Relaxed structures from a DFT study of BuOH adsorbed on hydroxylated monoclinic HfO2(-111), with 2.3 terminal OH and 2.3 bridging OH per nm²

They can include metastable forms and reference structures, such as a clean host or a free molecule. Learned potentials proposed many of the starting structures, and made any amorphous part.

A slab (C4H22Hf36O79), relaxed in r2SCAN+rVV10 with the first 45 atoms held:
141
Lattice="11.8704 0 0 -4.9449 11.0328 0 0 0 32" pbc="T T F"
H 5.751 0.775 5.004
H 0.148 4.439 5
H 6.411 8.122 5.001
O 6.536 0.742 5.556
O 0.933 4.409 5.553
O 7.196 8.091 5.554
H 7.313 2.317 5.789
H 1.708 5.995 5.787
H -3.897 9.674 5.787
O 7.827 3.063 6.194
O 2.221 6.74 6.193
O -3.384 10.418 6.194
O 10.59 0.437 6.717
O 4.985 4.115 6.717
O -0.62 7.793 6.717
O 4.18 0.523 6.891
O -1.425 4.201 6.891
O 4.84 7.878 6.891
O 1.743 1.992 7.309
Hf 9.5 2.307 7.263
O 8.008 5.67 7.308
Hf 3.895 5.984 7.263
O 2.403 9.348 7.307
Hf -1.71 9.662 7.263
Hf 6.26 0.164 7.485
O 8.253 0.694 7.528
Hf 3.756 2.563 7.468
Hf 0.655 3.841 7.484
O 2.648 4.372 7.528
Hf -1.849 6.241 7.467
Hf 6.92 7.519 7.484
O -2.957 8.05 7.527
Hf 4.416 9.918 7.467
Hf 0.508 0.409 7.787
Hf 6.774 4.087 7.787
Hf 1.168 7.764 7.787
O 5.817 2.115 8.188
O 0.213 5.793 8.187
O 6.478 9.47 8.187
O -0.555 2.245 8.378
O 5.71 5.923 8.378
O 0.104 9.6 8.378
O 8.502 3.201 8.729
O 2.897 6.879 8.728
O -2.708 10.556 8.728
O 3.7 2.772 9.434
O -1.907 6.449 9.44
O 4.362 10.121 9.434
O 6.614 0.147 9.781
O 1.004 3.832 9.795
O 7.282 7.503 9.797
O 0.206 0.297 9.941
O 6.47 3.978 9.938
O 0.867 7.655 9.942
Hf 5.491 1.976 10.294
Hf -0.132 5.667 10.321
Hf 6.159 9.329 10.296
Hf -0.269 2.28 10.545
Hf 6 5.959 10.543
Hf 0.393 9.633 10.545
O 4.222 0.414 10.605
O -1.386 4.086 10.617
O 4.886 7.77 10.607
O 9.624 1.678 10.672
O 4.019 5.36 10.674
Hf 2.909 7.177 10.746
O -1.58 9.036 10.688
Hf -2.698 10.847 10.748
Hf 8.508 3.49 10.752
Hf 8.362 0.119 10.981
Hf 2.755 3.796 10.979
Hf -2.827 7.463 11.018
O 1.773 1.797 11.345
O 8.029 5.467 11.364
O 2.433 9.154 11.352
O 7.229 1.945 11.501
O 1.636 5.632 11.514
O -3.97 9.304 11.516
O 5.211 10.357 11.848
O 4.546 3.002 11.85
O -1.066 6.655 11.884
O -0.281 2.529 12.578
O 5.968 6.214 12.578
O 0.392 9.927 12.57
O 8.797 3.495 12.911
O 3.22 7.206 12.908
O -2.405 10.892 12.912
O 2.421 3.662 13.087
O -3.184 7.338 13.118
O 3.094 11.024 13.085
Hf 1.477 1.676 13.489
Hf 7.724 5.35 13.499
Hf 2.132 9.045 13.498
O 5.597 1.403 13.76
Hf 7.589 1.926 13.811
Hf 4.491 3.213 13.811
O -0.002 5.053 13.779
Hf 1.982 5.623 13.756
O 6.251 8.748 13.755
Hf -3.621 9.291 13.799
Hf 5.155 10.568 13.81
Hf -1.125 6.896 13.929
O 0.911 7.462 13.899
O 0.241 0.098 13.995
Hf -1.271 3.467 14.037
O 6.499 3.775 14.011
Hf 5.003 7.15 14.041
Hf -0.6 10.829 14.034
O 9.67 1.567 14.432
O 4.02 5.248 14.429
O -1.561 8.961 14.409
O 9.482 5.296 14.535
O 3.262 1.667 14.573
O 3.918 9.02 14.576
O 0.455 2.683 15.09
O 6.677 6.388 15.108
O 1.079 10.064 15.097
H 0.961 3.406 15.507
H 7.191 7.143 15.494
H 1.595 10.807 15.503
O 7.315 1.349 15.748
O 7.962 8.714 15.741
O 1.643 5.264 15.796
O -0.54 6.67 16.099
H 0.32 6.16 16.2
H 8.124 1.299 16.265
H 2.449 5.277 16.321
H -3.107 8.719 16.271
H -0.936 4.029 16.419
H -2.427 6.633 16.864
H 9.263 4.1 16.994
C -1.401 6.595 17.243
C -1.563 4.052 17.318
H 10.37 1.897 17.519
H -1.221 7.481 17.861
C 10.574 2.787 18.116
C -1.2 5.333 18.059
H -0.251 2.736 18.427
H -0.157 5.279 18.393
H 9.952 2.751 19.014
H -1.812 5.422 18.963

A slab (C4H22Hf36O79), relaxed in r2SCAN+rVV10 with the first 45 atoms held:
141
Lattice="11.8704 0 0 -4.9449 11.0328 0 0 0 32" pbc="T T F"
H 5.751 0.775 5.004
H 0.148 4.439 5
H 6.411 8.122 5.001
O 6.536 0.742 5.556
O 0.933 4.409 5.553
O 7.196 8.091 5.554
H 7.313 2.317 5.789
H 1.708 5.995 5.787
H -3.897 9.674 5.787
O 7.827 3.063 6.194
O 2.221 6.74 6.193
O -3.384 10.418 6.194
O 10.59 0.437 6.717
O 4.985 4.115 6.717
O -0.62 7.793 6.717
O 4.18 0.523 6.891
O -1.425 4.201 6.891
O 4.84 7.878 6.891
O 1.743 1.992 7.309
Hf 9.5 2.307 7.263
O 8.008 5.67 7.308
Hf 3.895 5.984 7.263
O 2.403 9.348 7.307
Hf -1.71 9.662 7.263
Hf 6.26 0.164 7.485
O 8.253 0.694 7.528
Hf 3.756 2.563 7.468
Hf 0.655 3.841 7.484
O 2.648 4.372 7.528
Hf -1.849 6.241 7.467
Hf 6.92 7.519 7.484
O -2.957 8.05 7.527
Hf 4.416 9.918 7.467
Hf 0.508 0.409 7.787
Hf 6.774 4.087 7.787
Hf 1.168 7.764 7.787
O 5.817 2.115 8.188
O 0.213 5.793 8.187
O 6.478 9.47 8.187
O -0.555 2.245 8.378
O 5.71 5.923 8.378
O 0.104 9.6 8.378
O 8.502 3.201 8.729
O 2.897 6.879 8.728
O -2.708 10.556 8.728
O 3.697 2.773 9.441
O -1.901 6.444 9.434
O 4.359 10.126 9.433
O 6.61 0.152 9.794
O 1.018 3.826 9.798
O 7.274 7.505 9.78
O 0.205 0.301 9.939
O 6.471 3.978 9.942
O 0.867 7.652 9.941
Hf 5.472 1.99 10.322
Hf -0.105 5.652 10.297
Hf 6.15 9.331 10.294
Hf -0.264 2.282 10.546
Hf 5.997 5.956 10.543
Hf 0.392 9.635 10.544
O 4.219 0.408 10.617
O -1.378 4.093 10.605
O 4.88 7.771 10.603
O 9.626 1.682 10.675
Hf 8.516 3.5 10.744
O 4.024 5.359 10.691
O -1.586 9.035 10.673
Hf 2.906 7.169 10.751
Hf -2.703 10.848 10.751
Hf 8.361 0.117 10.979
Hf 2.778 3.783 11.023
Hf -2.848 7.475 10.979
O 8.038 5.478 11.346
O 1.764 1.792 11.366
O 2.432 9.151 11.352
O 7.244 1.954 11.509
O 1.636 5.624 11.522
O -3.982 9.301 11.501
O -1.054 6.68 11.849
O 4.535 2.975 11.886
O 5.205 10.357 11.85
O -0.291 2.539 12.58
O 5.997 6.258 12.565
O 0.383 9.889 12.577
O 8.833 3.533 12.902
O 3.194 7.219 12.919
O -2.419 10.856 12.906
O 2.425 3.655 13.131
O -3.174 7.347 13.079
O 3.077 11.018 13.088
Hf 1.461 1.671 13.508
Hf 7.738 5.372 13.489
Hf 2.13 9.038 13.502
Hf 7.593 1.952 13.741
O 5.607 1.383 13.773
O -0.013 5.074 13.756
Hf 1.984 5.614 13.807
Hf -1.113 6.894 13.811
O 6.253 8.76 13.758
Hf -3.623 9.281 13.805
Hf 5.149 10.571 13.812
Hf 4.48 3.215 13.936
O 6.517 3.79 13.866
O 0.233 0.096 14.013
Hf -1.259 3.475 14.041
Hf 5.003 7.155 14.028
O 0.899 7.459 14.005
Hf -0.612 10.829 14.027
O 9.628 1.572 14.418
O 4.047 5.284 14.409
O -1.547 8.927 14.417
O 3.22 1.599 14.562
O -2.349 5.345 14.576
O 3.916 9.029 14.578
O 0.409 2.71 15.11
O 6.68 6.385 15.091
O 1.072 10.065 15.115
H 0.926 3.457 15.506
H 7.202 7.133 15.489
H 1.578 10.789 15.53
O 1.695 5.039 15.746
O 7.968 8.675 15.735
O 7.267 1.614 15.785
H 5.998 2.482 16.138
O 5.125 2.983 16.058
H 8.066 1.63 16.319
H 2.482 5.048 16.297
H -3.103 8.627 16.266
H 6.926 4.569 17.126
H 4.595 5.385 17.081
H 3.425 3.177 17.168
C 4.506 3.263 17.316
C 4.903 4.637 17.821
H 6.501 6.924 17.85
H 4.804 2.485 18.027
C 6.401 4.771 18.064
C 6.788 6.154 18.569
H 4.347 4.841 18.744
H 7.866 6.234 18.723
H 6.718 4.007 18.784
H 6.297 6.381 19.518

A slab (C4H22Hf36O79), relaxed in r2SCAN+rVV10 with the first 45 atoms held:
141
Lattice="11.8704 0 0 -4.9449 11.0328 0 0 0 32" pbc="T T F"
H 5.751 0.775 5.004
H 0.148 4.439 5
H 6.411 8.122 5.001
O 6.536 0.742 5.556
O 0.933 4.409 5.553
O 7.196 8.091 5.554
H 7.313 2.317 5.789
H 1.708 5.995 5.787
H -3.897 9.674 5.787
O 7.827 3.063 6.194
O 2.221 6.74 6.193
O -3.384 10.418 6.194
O 10.59 0.437 6.717
O 4.985 4.115 6.717
O -0.62 7.793 6.717
O 4.18 0.523 6.891
O -1.425 4.201 6.891
O 4.84 7.878 6.891
O 1.743 1.992 7.309
Hf 9.5 2.307 7.263
O 8.008 5.67 7.308
Hf 3.895 5.984 7.263
O 2.403 9.348 7.307
Hf -1.71 9.662 7.263
Hf 6.26 0.164 7.485
O 8.253 0.694 7.528
Hf 3.756 2.563 7.468
Hf 0.655 3.841 7.484
O 2.648 4.372 7.528
Hf -1.849 6.241 7.467
Hf 6.92 7.519 7.484
O -2.957 8.05 7.527
Hf 4.416 9.918 7.467
Hf 0.508 0.409 7.787
Hf 6.774 4.087 7.787
Hf 1.168 7.764 7.787
O 5.817 2.115 8.188
O 0.213 5.793 8.187
O 6.478 9.47 8.187
O -0.555 2.245 8.378
O 5.71 5.923 8.378
O 0.104 9.6 8.378
O 8.502 3.201 8.729
O 2.897 6.879 8.728
O -2.708 10.556 8.728
O 3.703 2.766 9.435
O -1.905 6.449 9.433
O 4.357 10.127 9.44
O 6.622 0.148 9.798
O 1.008 3.827 9.781
O 7.27 7.508 9.794
O 0.206 0.301 9.942
O 6.472 3.974 9.941
O 0.865 7.656 9.938
Hf 5.5 1.974 10.298
Hf -0.114 5.654 10.294
Hf 6.133 9.345 10.321
Hf -0.268 2.278 10.544
Hf 5.998 5.957 10.543
Hf 0.397 9.636 10.546
O 4.227 0.415 10.608
O -1.385 4.093 10.603
O 4.88 7.764 10.619
O 9.63 1.682 10.691
O 4.019 5.358 10.673
O -1.584 9.037 10.676
Hf -2.694 10.856 10.743
Hf 8.512 3.493 10.751
Hf 2.902 7.17 10.751
Hf 8.383 0.105 11.021
Hf 2.757 3.797 10.98
Hf -2.849 7.472 10.978
O 1.772 1.8 11.348
O 8.038 5.475 11.351
O 2.424 9.147 11.365
O 7.242 1.946 11.521
O 1.624 5.624 11.501
O -3.966 9.31 11.508
O 4.551 3.003 11.849
O -1.06 6.68 11.85
O 5.197 10.332 11.883
O -0.267 2.581 12.567
O 5.988 6.205 12.576
O 0.369 9.891 12.581
O 8.799 3.546 12.917
O 3.186 7.182 12.908
O -2.381 10.888 12.903
O 2.431 3.668 13.081
O -3.188 7.339 13.087
O 3.083 11.006 13.128
Hf 1.471 1.694 13.494
Hf 7.736 5.36 13.501
Hf 2.123 9.027 13.509
Hf -3.619 9.306 13.739
O 5.592 1.396 13.755
Hf 7.589 1.937 13.802
Hf 4.492 3.216 13.811
O -0.012 5.083 13.759
Hf 1.981 5.604 13.807
Hf -1.116 6.894 13.812
O 6.264 8.735 13.76
O 0.25 0.11 13.881
Hf 5.14 10.571 13.933
Hf -1.263 3.478 14.031
O 6.505 3.78 14.007
Hf 4.994 7.149 14.023
O 0.893 7.453 14.014
Hf -0.599 10.83 14.041
O 9.652 1.608 14.393
O 4.059 5.248 14.416
O -1.585 8.927 14.42
O 3.257 1.667 14.575
O -2.349 5.352 14.58
O 3.886 8.956 14.57
O 0.413 2.707 15.096
O 6.677 6.389 15.115
O 1.071 10.066 15.11
H 0.931 3.452 15.501
H 7.183 7.117 15.524
H 1.589 10.816 15.502
O 7.314 1.351 15.739
O 1.706 5.005 15.737
O -3.957 8.959 15.779
H 6.658 9.88 16.114
O 5.789 10.392 16.071
H 8.117 1.361 16.268
H 2.509 4.957 16.263
H -3.158 8.972 16.314
H 10.559 1.732 16.983
H 3.971 10.345 17.003
C 5.02 10.178 17.264
H 5.12 9.132 17.57
C 10.196 1.558 18
H 9.116 1.757 18.004
C 10.429 0.093 18.353
H 6.553 10.956 18.526
H -1.185 3.557 18.698
H 0.097 2.371 18.937
C -0.986 2.516 18.96
H 4.971 10.87 19.287
H 10.548 2.36 19.988

A slab (C4H22Hf36O79), relaxed in r2SCAN+rVV10 with the first 45 atoms held:
141
Lattice="11.8704 0 0 -4.9449 11.0328 0 0 0 32" pbc="T T F"
H 5.751 0.775 5.004
H 0.148 4.439 5
H 6.411 8.122 5.001
O 6.536 0.742 5.556
O 0.933 4.409 5.553
O 7.196 8.091 5.554
H 7.313 2.317 5.789
H 1.708 5.995 5.787
H -3.897 9.674 5.787
O 7.827 3.063 6.194
O 2.221 6.74 6.193
O -3.384 10.418 6.194
O 10.59 0.437 6.717
O 4.985 4.115 6.717
O -0.62 7.793 6.717
O 4.18 0.523 6.891
O -1.425 4.201 6.891
O 4.84 7.878 6.891
O 1.743 1.992 7.309
Hf 9.5 2.307 7.263
O 8.008 5.67 7.308
Hf 3.895 5.984 7.263
O 2.403 9.348 7.307
Hf -1.71 9.662 7.263
Hf 6.26 0.164 7.485
O 8.253 0.694 7.528
Hf 3.756 2.563 7.468
Hf 0.655 3.841 7.484
O 2.648 4.372 7.528
Hf -1.849 6.241 7.467
Hf 6.92 7.519 7.484
O -2.957 8.05 7.527
Hf 4.416 9.918 7.467
Hf 0.508 0.409 7.787
Hf 6.774 4.087 7.787
Hf 1.168 7.764 7.787
O 5.817 2.115 8.188
O 0.213 5.793 8.187
O 6.478 9.47 8.187
O -0.555 2.245 8.378
O 5.71 5.923 8.378
O 0.104 9.6 8.378
O 8.502 3.201 8.729
O 2.897 6.879 8.728
O -2.708 10.556 8.728
O 3.699 2.769 9.433
O -1.907 6.452 9.441
O 4.364 10.121 9.433
O 6.613 0.149 9.78
O 1.004 3.831 9.794
O 7.284 7.503 9.798
O 0.207 0.296 9.941
O 6.471 3.979 9.939
O 0.866 7.655 9.942
Hf 5.491 1.975 10.294
Hf -0.134 5.669 10.322
Hf 6.162 9.328 10.297
Hf -0.267 2.279 10.543
Hf 6.002 5.96 10.547
Hf 0.392 9.633 10.541
O 4.22 0.415 10.606
O -1.386 4.088 10.617
O 4.887 7.77 10.603
O 9.625 1.681 10.673
O 4.02 5.359 10.675
Hf 2.912 7.178 10.743
O -1.581 9.036 10.689
Hf 8.508 3.494 10.752
Hf -2.7 10.845 10.751
Hf 8.364 0.12 10.977
Hf 2.756 3.793 10.976
Hf -2.827 7.461 11.025
O 2.434 9.156 11.344
O 1.771 1.794 11.352
O 8.031 5.471 11.368
O 7.229 1.946 11.499
O 1.637 5.631 11.511
O -3.97 9.3 11.523
O 4.547 3.004 11.848
O 5.212 10.357 11.848
O -1.066 6.658 11.889
O -0.278 2.536 12.575
O 5.974 6.219 12.581
O 0.392 9.93 12.563
O 8.79 3.499 12.906
O 3.23 7.213 12.901
O -2.413 10.89 12.92
O 2.418 3.661 13.08
O -3.177 7.333 13.133
O 3.091 11.024 13.076
Hf 1.467 1.682 13.504
Hf 7.728 5.349 13.511
Hf 2.136 9.05 13.486
Hf 1.988 5.623 13.734
O 5.592 1.406 13.752
Hf 7.586 1.927 13.801
Hf 4.488 3.217 13.81
O -0.005 5.067 13.779
O 6.255 8.752 13.762
Hf -3.621 9.288 13.814
Hf 5.154 10.572 13.81
Hf -1.123 6.89 13.941
O 0.921 7.467 13.879
O 0.24 0.1 14.01
Hf -1.273 3.469 14.03
O 6.497 3.774 14.012
Hf 5.007 7.152 14.045
Hf -0.603 10.836 14.021
O 9.662 1.57 14.416
O 4.021 5.253 14.419
O -1.547 8.958 14.421
O 3.256 1.675 14.574
O 9.491 5.274 14.556
O 3.918 9.027 14.574
O 0.412 2.706 15.106
O 6.674 6.384 15.109
O 1.071 10.074 15.087
H 0.919 3.446 15.507
H 7.194 7.129 15.508
H 1.593 10.826 15.48
O 7.309 1.319 15.731
O 1.645 5.156 15.748
O 7.97 8.692 15.747
H 0.344 6.081 16.122
O -0.475 6.662 16.115
H 8.113 1.276 16.256
H 2.442 5.169 16.287
H 2.109 7.617 16.299
H -3.104 8.653 16.284
H -0.431 8.624 16.737
C -0.41 7.628 17.186
C 2.115 7.943 17.342
H 2.095 9.035 17.3
H 4.277 7.866 17.523
H -1.307 7.486 17.795
H 3.464 6.374 18.016
C 0.842 7.445 18.025
C 3.389 7.466 18.021
H 0.936 6.383 18.285
H 0.7 7.976 18.971
H 3.428 7.785 19.066
